Relaxed structures: Fm-3m Pt(100) on P63/mmc PtSn(10-10)

6 cells of Pt(100) on 2 of PtSn(10-10), with [011] along [0001]; the film is strained by −1.1% and −1.8% in the plane and +2.3% along its normal. The learned potential PET-MAD placed the film on the substrate, for up to three pairs of terminations. DFT then relaxed up to 6 Å on each side of the interface, with the rest of the substrate held and the rest of the film rigid, and the same atoms of each slab alone.

The interface (Pt52Sn16), relaxed in r2SCAN+rVV10:
68
Lattice="0 5.4663 0 -8.2561 0 0 0 0 38.4" pbc="T T F"
Sn -4.129 1.37 6.978
Sn -0.001 1.37 6.978
Pt -6.196 2.757 8.035
Pt -2.067 2.757 8.035
Pt -6.196 5.452 8.038
Pt -2.068 5.452 8.038
Sn -4.129 4.101 9.172
Sn -0.001 4.101 9.172
Sn -6.19 1.369 10.37
Sn -2.062 1.369 10.37
Pt -4.13 5.465 11.549
Pt -0.002 5.465 11.549
Pt -4.129 2.734 11.551
Pt -0.001 2.734 11.551
Sn -6.192 4.1 12.725
Sn -2.064 4.1 12.725
Sn -4.128 1.367 13.917
Sn 0 1.367 13.917
Pt -6.244 0 15.106
Pt -2.015 0 15.105
Pt -6.244 2.732 15.107
Pt -2.015 2.732 15.106
Sn -4.129 4.099 16.143
Sn -0.003 4.098 16.482
Sn -6.336 1.364 17.487
Sn -1.936 1.364 17.487
Pt -4.136 0.042 18.378
Pt -4.137 2.687 18.377
Pt -0.008 0.021 18.877
Pt -0.008 2.707 18.876
Sn -5.999 4.096 19.606
Sn -2.274 4.096 19.602
Pt -4.144 0.027 21.3
Pt -4.144 2.7 21.3
Pt -6.933 0.047 21.546
Pt -1.357 0.047 21.548
Pt -6.933 2.679 21.546
Pt -1.357 2.678 21.548
Pt -5.486 1.362 23.485
Pt -2.806 1.362 23.486
Pt -5.493 4.096 23.474
Pt -2.799 4.096 23.475
Pt -0.017 1.362 23.582
Pt -0.017 4.095 23.576
Pt -6.881 2.729 25.535
Pt -4.146 2.731 25.505
Pt -1.412 2.729 25.535
Pt -6.881 5.461 25.535
Pt -4.146 5.459 25.505
Pt -1.412 5.461 25.535
Pt -5.523 1.362 27.52
Pt -2.771 1.362 27.52
Pt -0.019 1.362 27.52
Pt -5.523 4.095 27.52
Pt -2.771 4.095 27.52
Pt -0.019 4.095 27.52
Pt -6.899 2.728 29.525
Pt -4.147 2.728 29.525
Pt -1.395 2.728 29.525
Pt -6.899 5.461 29.525
Pt -4.147 5.461 29.525
Pt -1.395 5.461 29.525
Pt -5.523 1.364 31.48
Pt -2.771 1.364 31.48
Pt -0.019 1.364 31.48
Pt -5.523 4.097 31.48
Pt -2.771 4.097 31.48
Pt -0.019 4.097 31.48

The strained slab of Fm-3m Pt(100) alone (Pt36), relaxed in r2SCAN+rVV10:
36
Lattice="0 5.4663 0 -8.2561 0 0 0 0 23.04" pbc="T T F"
Pt -6.898 2.723 6.562
Pt -4.147 2.721 6.563
Pt -1.395 2.721 6.563
Pt -6.899 5.456 6.562
Pt -4.147 5.454 6.563
Pt -1.395 5.454 6.562
Pt -5.523 1.356 8.525
Pt -2.771 1.354 8.526
Pt -0.019 1.355 8.525
Pt -5.523 4.089 8.525
Pt -2.771 4.088 8.526
Pt -0.019 4.088 8.525
Pt -6.9 2.722 10.516
Pt -4.148 2.721 10.516
Pt -1.395 2.721 10.516
Pt -6.9 5.455 10.516
Pt -4.148 5.455 10.516
Pt -1.395 5.455 10.516
Pt -5.524 1.355 12.518
Pt -2.772 1.355 12.518
Pt -0.02 1.355 12.518
Pt -5.524 4.088 12.518
Pt -2.772 4.088 12.518
Pt -0.02 4.088 12.518
Pt -6.901 2.721 14.523
Pt -4.149 2.721 14.523
Pt -1.396 2.721 14.523
Pt -6.901 5.454 14.523
Pt -4.149 5.454 14.523
Pt -1.396 5.454 14.523
Pt -5.524 1.357 16.477
Pt -2.772 1.357 16.477
Pt -0.02 1.357 16.477
Pt -5.524 4.09 16.477
Pt -2.772 4.09 16.477
Pt -0.02 4.09 16.477
